Relaxed point defects in PtB (R-3m)

Each is one defect in a periodic cell, named by the atoms that it adds and removes. Nearby atoms may have rearranged, and its site needn't be the most stable one. Unless it was free, the lattice is the bulk crystal's, which may come from another functional.

One interstitial B atom (B33Pt32), relaxed in r2SCAN with the lattice free:
65
Lattice="-6.2044 -3.5821 -5.6497 0 -7.1642 5.6497 -6.2044 3.5821 5.6497" pbc="T T T"
Pt -6.208 -5.36 -3.986
Pt -7.753 -2.683 -3.986
Pt -4.623 -2.66 -3.993
B -7.753 -4.468 -2.482
Pt -6.056 -3.487 -1.665
B -7.753 -4.468 -0.577
B -6.149 -7.187 -0.475
B -4.596 -4.497 -0.475
B -3.095 -1.778 -0.475
B -9.307 -1.718 -0.475
B -6.2 -1.718 -0.475
B -6.187 -8.942 0.532
B -7.753 -6.276 0.476
B -4.651 -6.259 0.504
B -9.32 -3.563 0.476
B -6.187 -3.563 0.476
B -3.095 -3.587 0.532
B -10.845 -0.873 0.532
B -7.753 -0.885 0.504
B -4.662 -0.873 0.532
B -1.549 -0.885 0.471
Pt -3.099 -7.155 1.649
Pt -7.753 -4.468 1.575
Pt -7.753 0.907 1.649
Pt -9.293 -7.137 1.65
Pt -6.214 -7.137 1.65
Pt -10.835 -4.466 1.65
Pt -4.672 -4.466 1.65
Pt -1.549 -4.501 1.656
Pt -9.295 -1.8 1.65
Pt -6.212 -1.8 1.65
Pt -3.095 -1.778 1.664
Pt -4.68 0.922 1.656
Pt -7.753 -8.008 4.015
Pt -4.63 -8.036 4.035
Pt -9.302 -5.361 4.004
Pt -6.205 -5.361 4.004
Pt -3.101 -5.389 4.035
Pt -1.549 -2.846 3.985
Pt -10.819 -2.698 4.015
Pt -7.753 -2.68 4.004
Pt -4.688 -2.698 4.015
Pt -9.282 0.022 4.035
Pt -6.225 0.022 4.035
Pt -3.247 0.095 3.985
B -10.841 -6.25 5.18
B -4.666 -6.25 5.18
B -1.549 -6.265 5.175
B -7.753 -6.236 5.168
B -9.285 -3.583 5.168
B -6.222 -3.583 5.168
B -3.153 -3.605 5.174
B -7.753 -0.902 5.18
B -4.707 -0.915 5.174
B -6.208 1.804 5.175
B -9.298 -5.359 6.144
B -6.209 -5.359 6.144
B -7.753 -2.684 6.144
B -3.116 -5.36 6.182
B -4.652 -2.677 6.153
B -6.207 -0.005 6.182
Pt -6.203 -3.573 7.299
Pt -7.753 -4.468 9.657
Pt -4.673 -4.454 9.685
Pt -6.201 -1.807 9.685
